Relaxed structures from a DFT study of these cases:
- a (111) superlattice of perovskite SrTiO3 and SrHfO3; 1 and 1 cation planes in turn, stress-free
- perovskite SrHfO3; stress-free

They can include metastable forms, forms that only their symmetry keeps from distorting, and reference structures, such as a clean host or a free molecule. Many lattices were held, and may come from another functional. Learned potentials proposed many of the starting structures, and made any amorphous part.

A crystal, started in the perovskite structure (HfSr2TiO6), loosely relaxed in PBEsol with the lattice free:
{"group": "P-1", "cell": {"a": 5.621, "b": 5.623, "c": 5.632, "alpha": 119.6, "beta": 90.35, "gamma": 119.89}, "sites": [["Hf", "1b", 0, 0, 0.5], ["O", "2i", 0.2226, 0.9988, 0.2093], ["O", "2i", 0.2592, 0.941, 0.6958], ["O", "2i", 0.2877, 0.5133, 0.7886], ["Sr", "2i", 0.2497, 0.4953, 0.2443], ["Ti", "1d", 0.5, 0, 0]]}

A crystal, started in the perovskite structure (HfSr2TiO6), relaxed in PBEsol with the lattice free:
{"group": "P2_1/c", "cell": {"a": 5.643, "b": 5.634, "c": 9.741, "beta": 125.29}, "sites": [["Hf", "2a", 0, 0, 0], ["O", "4e", 0.1998, 0.0072, 0.2569], ["O", "4e", 0.2656, 0.7221, 0.0299], ["O", "4e", 0.3084, 0.2347, 0.0299], ["Sr", "4e", 0.2544, 0.0164, 0.7505], ["Ti", "2d", 0.5, 0, 0.5]]}

A crystal, started in the perovskite structure (HfSr2TiO6), relaxed in r2SCAN+rVV10 with the lattice free:
{"group": "P2_1/c", "cell": {"a": 5.656, "b": 5.638, "c": 9.756, "beta": 125.34}, "sites": [["Hf", "2a", 0, 0, 0], ["O", "4e", 0.203, 0.005, 0.2568], ["O", "4e", 0.2677, 0.7264, 0.028], ["O", "4e", 0.3022, 0.2387, 0.028], ["Sr", "4e", 0.2535, 0.0117, 0.7504], ["Ti", "2d", 0.5, 0, 0.5]]}

A crystal, started in the perovskite structure (HfSr2TiO6), relaxed in LDA with the lattice free:
{"group": "P2_1/c", "cell": {"a": 5.594, "b": 5.584, "c": 9.655, "beta": 125.29}, "sites": [["Hf", "2a", 0, 0, 0], ["O", "4e", 0.1976, 0.0082, 0.2571], ["O", "4e", 0.2653, 0.72, 0.0312], ["O", "4e", 0.3119, 0.2328, 0.0313], ["Sr", "4e", 0.2548, 0.0187, 0.7505], ["Ti", "2d", 0.5, 0, 0.5]]}
